Relaxed structures from a DFT study of AlMe3 adsorbed on fluorinated wurtzite ZnO(0001), with 5.6 bridging F per nm²

They can include metastable forms and reference structures, such as a clean host or a free molecule. Learned potentials proposed many of the starting structures, and made any amorphous part.

A slab (AlC3F6H15O48Zn48), relaxed in r2SCAN+rVV10 with the first 54 atoms held:
121
Lattice="11.174 0 0 -5.587 9.677 0 0 0 32" pbc="T T F"
H 0.863 1.576 5
H 6.45 1.576 5
H 0.863 4.802 5
H 6.45 4.801 5
H 0.863 8.027 5
H 6.45 8.027 5
O 0.86 1.577 5.964
O 6.447 1.577 5.964
O 3.672 3.197 5.997
O 9.259 3.197 5.997
O 0.86 4.803 5.964
O 6.447 4.803 5.964
O -1.915 6.423 5.997
O 3.672 6.423 5.997
O 0.86 8.028 5.964
O 6.447 8.029 5.964
O -1.915 9.648 5.997
O 3.672 9.649 5.997
Zn 4.475 1.585 6.592
Zn 10.062 1.585 6.592
Zn 1.898 3.19 6.626
Zn 7.486 3.19 6.626
Zn -1.112 4.81 6.592
Zn 4.475 4.81 6.592
Zn -3.688 6.416 6.626
Zn 1.899 6.416 6.626
Zn -1.112 8.036 6.592
Zn 4.475 8.036 6.592
Zn -3.688 9.642 6.626
Zn 1.898 9.642 6.626
O 4.606 1.587 8.586
O 10.193 1.587 8.586
O 1.752 3.179 8.559
O 7.339 3.179 8.559
O -0.981 4.812 8.586
O 4.606 4.812 8.586
O 1.752 6.405 8.559
O 7.339 6.405 8.559
O -0.981 8.038 8.586
O 4.606 8.038 8.586
O -3.836 9.63 8.559
O 1.752 9.63 8.559
Zn 3.638 3.2 9.166
Zn 9.225 3.2 9.166
Zn -1.949 6.425 9.166
Zn 3.638 6.425 9.166
Zn -1.949 9.651 9.166
Zn 3.638 9.651 9.166
Zn 0.864 1.565 9.272
Zn 6.451 1.565 9.272
Zn 0.864 4.791 9.272
Zn 6.451 4.79 9.272
Zn 0.864 8.016 9.272
Zn 6.451 8.016 9.272
O 3.579 3.197 11.119
O 9.186 3.161 11.138
O -2.007 6.416 11.118
O 3.601 6.45 11.141
O -2.016 9.645 11.123
O 0.884 1.588 11.229
O 6.46 1.576 11.226
O 0.892 4.82 11.22
O 6.475 4.779 11.221
O 0.874 8.024 11.225
O 6.47 8.012 11.227
O 3.611 9.646 11.165
Zn -1.03 4.8 11.645
Zn 4.541 1.581 11.675
Zn 4.556 4.81 11.657
Zn -1.044 8.033 11.67
Zn 10.17 1.579 11.765
Zn 4.583 8.035 11.765
Zn 1.777 3.205 11.941
Zn 7.363 6.396 11.935
Zn -3.827 9.637 11.945
Zn 1.772 9.639 11.917
Zn 7.377 3.177 11.953
Zn 1.791 6.423 11.953
O 4.49 1.577 13.604
O -1.056 4.809 13.561
O 4.526 4.798 13.576
O -1.094 8.035 13.599
O 10.223 1.567 13.73
O 4.632 8.053 13.728
O 1.793 3.267 13.936
O 7.385 6.332 13.927
O -3.841 9.635 13.924
O 1.774 9.642 13.922
O 7.408 3.148 13.955
O 1.821 6.455 13.955
Zn 3.672 9.649 14.238
Zn 3.703 3.207 14.285
Zn 9.32 3.204 14.32
Zn -1.877 6.397 14.263
Zn 3.735 6.413 14.313
Zn -1.921 9.643 14.278
Zn 6.246 1.564 14.52
Zn 6.262 4.744 14.524
Zn 0.67 4.862 14.525
Zn 0.66 8.043 14.52
Zn 0.823 1.653 14.613
Zn 6.402 7.933 14.628
F 5.291 3.155 15.617
F -0.299 6.462 15.61
F -0.318 9.645 15.616
F -0.398 3.435 15.685
F 5.226 6.223 15.667
H -3.037 7.792 16.008
F 4.675 9.662 16.054
H 2.78 1.417 16.214
H 1.522 2.629 16.599
C 1.788 1.571 16.662
C -3.835 8.041 16.724
Al -5.045 9.652 17.039
H 6.945 7.105 17.121
H -3.218 8.473 17.531
H 2.004 1.475 17.74
C 5.526 9.639 18.889
H 10.539 0.863 19.128
H 4.87 8.787 19.09
H -4.828 9.585 19.611

A slab (AlC3F6H15O48Zn48), relaxed in r2SCAN+rVV10 with the first 54 atoms held:
121
Lattice="11.174 0 0 -5.587 9.677 0 0 0 32" pbc="T T F"
H 0.863 1.576 5
H 6.45 1.576 5
H 0.863 4.802 5
H 6.45 4.801 5
H 0.863 8.027 5
H 6.45 8.027 5
O 0.86 1.577 5.964
O 6.447 1.577 5.964
O 3.672 3.197 5.997
O 9.259 3.197 5.997
O 0.86 4.803 5.964
O 6.447 4.803 5.964
O -1.915 6.423 5.997
O 3.672 6.423 5.997
O 0.86 8.028 5.964
O 6.447 8.029 5.964
O -1.915 9.648 5.997
O 3.672 9.649 5.997
Zn 4.475 1.585 6.592
Zn 10.062 1.585 6.592
Zn 1.898 3.19 6.626
Zn 7.486 3.19 6.626
Zn -1.112 4.81 6.592
Zn 4.475 4.81 6.592
Zn -3.688 6.416 6.626
Zn 1.899 6.416 6.626
Zn -1.112 8.036 6.592
Zn 4.475 8.036 6.592
Zn -3.688 9.642 6.626
Zn 1.898 9.642 6.626
O 4.606 1.587 8.586
O 10.193 1.587 8.586
O 1.752 3.179 8.559
O 7.339 3.179 8.559
O -0.981 4.812 8.586
O 4.606 4.812 8.586
O 1.752 6.405 8.559
O 7.339 6.405 8.559
O -0.981 8.038 8.586
O 4.606 8.038 8.586
O -3.836 9.63 8.559
O 1.752 9.63 8.559
Zn 3.638 3.2 9.166
Zn 9.225 3.2 9.166
Zn -1.949 6.425 9.166
Zn 3.638 6.425 9.166
Zn -1.949 9.651 9.166
Zn 3.638 9.651 9.166
Zn 0.864 1.565 9.272
Zn 6.451 1.565 9.272
Zn 0.864 4.791 9.272
Zn 6.451 4.79 9.272
Zn 0.864 8.016 9.272
Zn 6.451 8.016 9.272
O 3.579 3.197 11.119
O 9.185 3.162 11.139
O -2.008 6.416 11.118
O 3.599 6.448 11.14
O -2.016 9.645 11.123
O 0.883 1.589 11.228
O 6.46 1.575 11.226
O 0.89 4.82 11.221
O 6.475 4.779 11.221
O 0.873 8.025 11.226
O 6.47 8.011 11.227
O 3.611 9.646 11.164
Zn -1.031 4.801 11.65
Zn 4.542 1.581 11.674
Zn 4.555 4.81 11.657
Zn -1.045 8.032 11.673
Zn 10.169 1.58 11.765
Zn 4.582 8.034 11.759
Zn 1.777 3.205 11.94
Zn 7.364 6.395 11.937
Zn -3.828 9.639 11.942
Zn 1.773 9.639 11.918
Zn 7.376 3.177 11.953
Zn 1.789 6.424 11.952
O 4.492 1.577 13.603
O -1.059 4.81 13.567
O 4.525 4.796 13.576
O -1.095 8.034 13.602
O 10.221 1.565 13.729
O 4.632 8.047 13.721
O 1.795 3.266 13.935
O 7.384 6.331 13.93
O -3.844 9.638 13.92
O 1.778 9.64 13.923
O 7.407 3.147 13.956
O 1.82 6.455 13.955
Zn 3.677 9.644 14.236
Zn 3.704 3.205 14.287
Zn 9.32 3.202 14.319
Zn -1.879 6.399 14.276
Zn 3.733 6.411 14.313
Zn -1.922 9.644 14.275
Zn 6.247 1.563 14.521
Zn 6.26 4.744 14.524
Zn 0.67 4.861 14.523
Zn 0.66 8.043 14.521
Zn 0.822 1.655 14.613
Zn 6.404 7.934 14.614
F 5.291 3.155 15.619
F -0.296 6.459 15.614
F -0.313 9.645 15.615
F -0.386 3.419 15.68
F 5.22 6.223 15.668
H -2.891 7.969 16.02
F 4.728 9.638 16.034
H 2.807 1.402 16.219
H 1.542 2.611 16.59
C 1.816 1.556 16.668
C -3.765 8.038 16.684
H 7.061 7.029 16.91
Al -4.999 9.629 17.034
H -3.269 8.367 17.616
H 2.034 1.48 17.747
C 5.547 9.594 18.876
H 10.521 0.793 19.11
H 4.924 8.715 19.069
H -4.814 9.572 19.609

A slab (AlC3F6H15O48Zn48), relaxed in r2SCAN+rVV10 with the first 54 atoms held:
121
Lattice="11.174 0 0 -5.587 9.677 0 0 0 32" pbc="T T F"
H 0.863 1.576 5
H 6.45 1.576 5
H 0.863 4.802 5
H 6.45 4.801 5
H 0.863 8.027 5
H 6.45 8.027 5
O 0.86 1.577 5.964
O 6.447 1.577 5.964
O 3.672 3.197 5.997
O 9.259 3.197 5.997
O 0.86 4.803 5.964
O 6.447 4.803 5.964
O -1.915 6.423 5.997
O 3.672 6.423 5.997
O 0.86 8.028 5.964
O 6.447 8.029 5.964
O -1.915 9.648 5.997
O 3.672 9.649 5.997
Zn 4.475 1.585 6.592
Zn 10.062 1.585 6.592
Zn 1.898 3.19 6.626
Zn 7.486 3.19 6.626
Zn -1.112 4.81 6.592
Zn 4.475 4.81 6.592
Zn -3.688 6.416 6.626
Zn 1.899 6.416 6.626
Zn -1.112 8.036 6.592
Zn 4.475 8.036 6.592
Zn -3.688 9.642 6.626
Zn 1.898 9.642 6.626
O 4.606 1.587 8.586
O 10.193 1.587 8.586
O 1.752 3.179 8.559
O 7.339 3.179 8.559
O -0.981 4.812 8.586
O 4.606 4.812 8.586
O 1.752 6.405 8.559
O 7.339 6.405 8.559
O -0.981 8.038 8.586
O 4.606 8.038 8.586
O -3.836 9.63 8.559
O 1.752 9.63 8.559
Zn 3.638 3.2 9.166
Zn 9.225 3.2 9.166
Zn -1.949 6.425 9.166
Zn 3.638 6.425 9.166
Zn -1.949 9.651 9.166
Zn 3.638 9.651 9.166
Zn 0.864 1.565 9.272
Zn 6.451 1.565 9.272
Zn 0.864 4.791 9.272
Zn 6.451 4.79 9.272
Zn 0.864 8.016 9.272
Zn 6.451 8.016 9.272
O 9.194 0.008 11.149
O 3.576 3.194 11.119
O -1.986 6.384 11.14
O 3.588 6.423 11.116
O -2.01 9.64 11.119
O 0.879 1.562 11.227
O 6.453 1.565 11.223
O 9.194 3.179 11.168
O 0.881 4.815 11.235
O 6.456 4.808 11.223
O 6.478 8.004 11.218
O 0.892 8.054 11.218
Zn -1.029 8.027 11.648
Zn 4.537 1.581 11.68
Zn 4.541 4.804 11.685
Zn 4.559 8.04 11.655
Zn 10.179 1.583 11.799
Zn -1.014 4.793 11.755
Zn 1.77 3.179 11.94
Zn 7.344 3.185 11.895
Zn 1.787 6.442 11.918
Zn -3.816 9.623 11.939
Zn 7.377 6.405 11.954
Zn 1.795 9.653 11.961
O 4.479 1.586 13.608
O 4.484 4.798 13.612
O -1.05 8.028 13.566
O 4.532 8.027 13.572
O -0.99 4.751 13.728
O -0.931 1.621 13.78
O 1.755 3.19 13.911
O 7.319 3.186 13.891
O 1.815 6.522 13.912
O -3.8 9.559 13.922
O 7.419 0.014 13.963
O 7.412 6.371 13.954
Zn 9.198 3.174 14.234
Zn 3.659 3.195 14.32
Zn -1.852 6.424 14.312
Zn 3.716 6.434 14.291
Zn -1.884 9.62 14.253
Zn 3.747 9.634 14.328
Zn 6.233 1.585 14.523
Zn 6.241 4.791 14.522
Zn 0.826 4.919 14.482
Zn 6.262 7.974 14.527
Zn 0.677 8.089 14.541
Zn 0.848 1.521 14.702
F 5.274 3.182 15.627
F 5.304 6.38 15.614
F -0.352 6.586 15.642
F -0.3 9.666 15.608
F 5.198 9.413 15.7
H 2.04 0.597 16.131
H -1.516 4.043 16.121
H 9.572 2.202 16.154
F 1.363 4.444 16.353
C 1.777 1.487 16.715
C -1.314 3.119 16.69
H 2.741 1.959 16.948
Al 0.616 3.126 17.24
H 1.419 1.002 17.634
H 9.188 3.172 17.552
C 0.941 3.362 19.145
H 2.007 3.379 19.389
H 0.517 4.305 19.502
H 0.489 2.566 19.745

A slab (AlC3F6H15O48Zn48), relaxed in r2SCAN+rVV10 with the first 54 atoms held:
121
Lattice="11.174 0 0 -5.587 9.677 0 0 0 32" pbc="T T F"
H 0.863 1.576 5
H 6.45 1.576 5
H 0.863 4.802 5
H 6.45 4.801 5
H 0.863 8.027 5
H 6.45 8.027 5
O 0.86 1.577 5.964
O 6.447 1.577 5.964
O 3.672 3.197 5.997
O 9.259 3.197 5.997
O 0.86 4.803 5.964
O 6.447 4.803 5.964
O -1.915 6.423 5.997
O 3.672 6.423 5.997
O 0.86 8.028 5.964
O 6.447 8.029 5.964
O -1.915 9.648 5.997
O 3.672 9.649 5.997
Zn 4.475 1.585 6.592
Zn 10.062 1.585 6.592
Zn 1.898 3.19 6.626
Zn 7.486 3.19 6.626
Zn -1.112 4.81 6.592
Zn 4.475 4.81 6.592
Zn -3.688 6.416 6.626
Zn 1.899 6.416 6.626
Zn -1.112 8.036 6.592
Zn 4.475 8.036 6.592
Zn -3.688 9.642 6.626
Zn 1.898 9.642 6.626
O 4.606 1.587 8.586
O 10.193 1.587 8.586
O 1.752 3.179 8.559
O 7.339 3.179 8.559
O -0.981 4.812 8.586
O 4.606 4.812 8.586
O 1.752 6.405 8.559
O 7.339 6.405 8.559
O -0.981 8.038 8.586
O 4.606 8.038 8.586
O -3.836 9.63 8.559
O 1.752 9.63 8.559
Zn 3.638 3.2 9.166
Zn 9.225 3.2 9.166
Zn -1.949 6.425 9.166
Zn 3.638 6.425 9.166
Zn -1.949 9.651 9.166
Zn 3.638 9.651 9.166
Zn 0.864 1.565 9.272
Zn 6.451 1.565 9.272
Zn 0.864 4.791 9.272
Zn 6.451 4.79 9.272
Zn 0.864 8.016 9.272
Zn 6.451 8.016 9.272
O 9.184 3.211 11.121
O 3.634 6.374 11.137
O -1.977 6.457 11.133
O 3.584 9.642 11.124
O -1.989 9.672 11.128
O 0.854 1.574 11.211
O 3.615 3.171 11.168
O 0.864 4.787 11.216
O 6.478 4.832 11.228
O 0.886 7.994 11.237
O 6.472 8.038 11.21
O 6.45 1.561 11.256
Zn 10.129 1.586 11.695
Zn -1.043 4.83 11.704
Zn 4.567 8.029 11.667
Zn -1.038 8.077 11.739
Zn 4.546 1.552 11.831
Zn 4.59 4.77 11.765
Zn 1.767 3.172 11.897
Zn 7.373 3.206 11.89
Zn 1.817 6.369 11.887
Zn 7.389 6.452 11.929
Zn 1.786 9.612 11.911
Zn -3.796 9.651 11.934
O 10.024 1.605 13.622
O -1.098 4.878 13.638
O 4.51 8.032 13.587
O 4.634 4.7 13.737
O -1.007 8.176 13.672
O 4.568 1.543 13.809
O 1.732 0.018 13.871
O 1.734 3.177 13.884
O 7.37 3.232 13.87
O 1.886 6.295 13.884
O -3.739 6.533 13.922
O 1.78 9.543 13.954
Zn 6.437 1.561 14.338
Zn 3.608 3.151 14.281
Zn 9.27 3.248 14.318
Zn 3.788 6.384 14.287
Zn -1.835 6.544 14.319
Zn 0.787 7.865 14.337
Zn 3.708 9.631 14.311
Zn 0.638 1.573 14.497
Zn 0.672 4.771 14.519
Zn 6.44 4.944 14.529
Zn 6.275 8.113 14.525
Zn -1.994 9.636 14.687
F 10.847 0 15.633
F -0.299 3.22 15.616
F -0.161 6.47 15.596
F 5.293 6.557 15.624
H 3.803 2.41 16.236
H 4.021 4.243 16.167
F 6.58 1.711 16.332
F 6.908 4.342 16.397
C -2.017 9.362 16.644
C 4.133 3.324 16.763
H -2.194 8.313 16.898
H 2.782 0.274 17.118
H -1.06 9.644 17.089
Al 6.047 3.097 17.286
H 3.424 3.43 17.588
C 6.626 2.959 19.127
H 7.708 2.819 19.2
H 6.158 2.116 19.641
H 6.38 3.857 19.7

A slab (AlC3F6H15O48Zn48), relaxed in r2SCAN+rVV10 with the first 54 atoms held:
121
Lattice="11.174 0 0 -5.587 9.677 0 0 0 32" pbc="T T F"
H 0.863 1.576 5
H 6.45 1.576 5
H 0.863 4.802 5
H 6.45 4.801 5
H 0.863 8.027 5
H 6.45 8.027 5
O 0.86 1.577 5.964
O 6.447 1.577 5.964
O 3.672 3.197 5.997
O 9.259 3.197 5.997
O 0.86 4.803 5.964
O 6.447 4.803 5.964
O -1.915 6.423 5.997
O 3.672 6.423 5.997
O 0.86 8.028 5.964
O 6.447 8.029 5.964
O -1.915 9.648 5.997
O 3.672 9.649 5.997
Zn 4.475 1.585 6.592
Zn 10.062 1.585 6.592
Zn 1.898 3.19 6.626
Zn 7.486 3.19 6.626
Zn -1.112 4.81 6.592
Zn 4.475 4.81 6.592
Zn -3.688 6.416 6.626
Zn 1.899 6.416 6.626
Zn -1.112 8.036 6.592
Zn 4.475 8.036 6.592
Zn -3.688 9.642 6.626
Zn 1.898 9.642 6.626
O 4.606 1.587 8.586
O 10.193 1.587 8.586
O 1.752 3.179 8.559
O 7.339 3.179 8.559
O -0.981 4.812 8.586
O 4.606 4.812 8.586
O 1.752 6.405 8.559
O 7.339 6.405 8.559
O -0.981 8.038 8.586
O 4.606 8.038 8.586
O -3.836 9.63 8.559
O 1.752 9.63 8.559
Zn 3.638 3.2 9.166
Zn 9.225 3.2 9.166
Zn -1.949 6.425 9.166
Zn 3.638 6.425 9.166
Zn -1.949 9.651 9.166
Zn 3.638 9.651 9.166
Zn 0.864 1.565 9.272
Zn 6.451 1.565 9.272
Zn 0.864 4.791 9.272
Zn 6.451 4.79 9.272
Zn 0.864 8.016 9.272
Zn 6.451 8.016 9.272
O 3.63 0.009 11.135
O 9.178 3.175 11.125
O -2.002 6.421 11.124
O 3.594 6.391 11.122
O 3.601 9.602 11.137
O 6.48 1.549 11.225
O 0.866 1.591 11.218
O 3.612 3.204 11.165
O 0.86 4.798 11.212
O 0.883 8.021 11.211
O 6.468 8.059 11.239
O 6.456 4.811 11.258
Zn 10.13 1.554 11.69
Zn -1.042 4.8 11.686
Zn -1.021 8.037 11.668
Zn 4.544 7.983 11.738
Zn 4.594 1.607 11.767
Zn 4.54 4.828 11.808
Zn 1.816 0.008 11.889
Zn 1.772 3.203 11.911
Zn 7.369 3.163 11.907
Zn 1.789 6.406 11.93
Zn 7.373 6.443 11.905
Zn 1.791 9.612 11.945
O 10.078 1.501 13.625
O -1.14 4.78 13.614
O -1.084 8.032 13.587
O 4.652 1.657 13.729
O 4.568 7.875 13.675
O 4.561 4.842 13.773
O 1.878 0.083 13.888
O 7.367 3.149 13.903
O 1.744 3.203 13.904
O 1.728 6.374 13.866
O 1.825 9.554 13.937
O 7.368 6.518 13.957
Zn 3.782 0.003 14.301
Zn 9.279 3.137 14.291
Zn 3.631 3.223 14.278
Zn 6.423 4.833 14.296
Zn -1.876 6.428 14.305
Zn 6.362 8.194 14.335
Zn 3.74 9.513 14.287
Zn 0.67 1.609 14.518
Zn 0.647 4.812 14.497
Zn 0.683 7.953 14.511
Zn 6.401 1.475 14.639
Zn 3.591 6.396 14.685
F -0.323 3.149 15.617
F -0.33 6.37 15.632
F 5.402 9.589 15.592
F -0.318 9.467 15.655
H 7.737 1.131 16.115
F 4.255 2.958 16.208
F 6.383 4.599 16.298
C 3.566 6.54 16.653
C 7.14 1.745 16.807
H 2.94 7.371 16.989
Al 5.743 3.181 17.085
H 3.162 5.625 17.094
H 4.571 6.696 17.051
H 7.926 2.363 17.269
H 6.811 1.012 17.55
C 5.424 3.442 18.973
H 4.771 4.302 19.146
H 4.941 2.576 19.432
H 6.347 3.624 19.53

A slab (F6H6O48Zn48), relaxed in r2SCAN+rVV10 with the first 54 atoms held:
108
Lattice="11.174 0 0 -5.587 9.677 0 0 0 28" pbc="T T F"
H 0.863 1.576 5
H 6.45 1.576 5
H 0.863 4.802 5
H 6.45 4.801 5
H 0.863 8.027 5
H 6.45 8.027 5
O 0.86 1.577 5.964
O 6.447 1.577 5.964
O 3.672 3.197 5.997
O 9.259 3.197 5.997
O 0.86 4.803 5.964
O 6.447 4.803 5.964
O -1.915 6.423 5.997
O 3.672 6.423 5.997
O 0.86 8.028 5.964
O 6.447 8.029 5.964
O -1.915 9.648 5.997
O 3.672 9.649 5.997
Zn 4.475 1.585 6.592
Zn 10.062 1.585 6.592
Zn 1.898 3.19 6.626
Zn 7.486 3.19 6.626
Zn -1.112 4.81 6.592
Zn 4.475 4.81 6.592
Zn -3.688 6.416 6.626
Zn 1.899 6.416 6.626
Zn -1.112 8.036 6.592
Zn 4.475 8.036 6.592
Zn -3.688 9.642 6.626
Zn 1.898 9.642 6.626
O 4.606 1.587 8.586
O 10.193 1.587 8.586
O 1.752 3.179 8.559
O 7.339 3.179 8.559
O -0.981 4.812 8.586
O 4.606 4.812 8.586
O 1.752 6.405 8.559
O 7.339 6.405 8.559
O -0.981 8.038 8.586
O 4.606 8.038 8.586
O -3.836 9.63 8.559
O 1.752 9.63 8.559
Zn 3.638 3.2 9.166
Zn 9.225 3.2 9.166
Zn -1.949 6.425 9.166
Zn 3.638 6.425 9.166
Zn -1.949 9.651 9.166
Zn 3.638 9.651 9.166
Zn 0.864 1.565 9.272
Zn 6.451 1.565 9.272
Zn 0.864 4.791 9.272
Zn 6.451 4.79 9.272
Zn 0.864 8.016 9.272
Zn 6.451 8.016 9.272
O 3.618 3.217 11.143
O 9.19 3.182 11.108
O -2.026 6.409 11.124
O -1.986 9.632 11.13
O 3.591 9.656 11.146
O 6.464 1.531 11.208
O 0.866 1.614 11.232
O 0.861 4.781 11.208
O 6.49 4.799 11.229
O 3.598 6.4 11.166
O 0.833 8.037 11.227
O 6.467 8.054 11.234
Zn 4.562 1.575 11.681
Zn -1.056 4.802 11.712
Zn 4.611 4.791 11.75
Zn 4.558 8.05 11.673
Zn 10.132 1.603 11.765
Zn -1.073 7.996 11.763
Zn 1.793 0.013 11.893
Zn 7.387 3.144 11.885
Zn 1.804 3.211 11.95
Zn 1.715 6.409 11.856
Zn 7.363 6.427 11.971
Zn 1.778 9.619 11.964
O 4.535 1.574 13.608
O -1.05 4.793 13.615
O 4.531 8.001 13.642
O 10.096 1.613 13.704
O 4.689 4.866 13.742
O -1.182 7.935 13.697
O 7.391 3.002 13.819
O 1.734 6.407 13.849
O 1.815 0.115 13.895
O 1.899 3.268 13.935
Zn 3.606 6.389 13.969
O 7.256 6.513 13.956
O 1.806 9.538 13.961
Zn 3.807 3.215 14.33
Zn -1.867 9.637 14.284
Zn 3.718 9.646 14.329
Zn 6.35 8.196 14.357
Zn 6.295 1.496 14.508
Zn 0.721 1.692 14.508
Zn 9.257 3.26 14.474
Zn 6.543 4.65 14.549
Zn 0.685 4.805 14.529
Zn -1.972 6.283 14.508
Zn 0.618 7.977 14.544
F 5.378 3.159 15.642
F 5.34 9.504 15.622
F -0.291 9.637 15.622
F -0.13 3.181 15.66
F 8.287 4.746 15.663
F -0.175 6.403 15.67
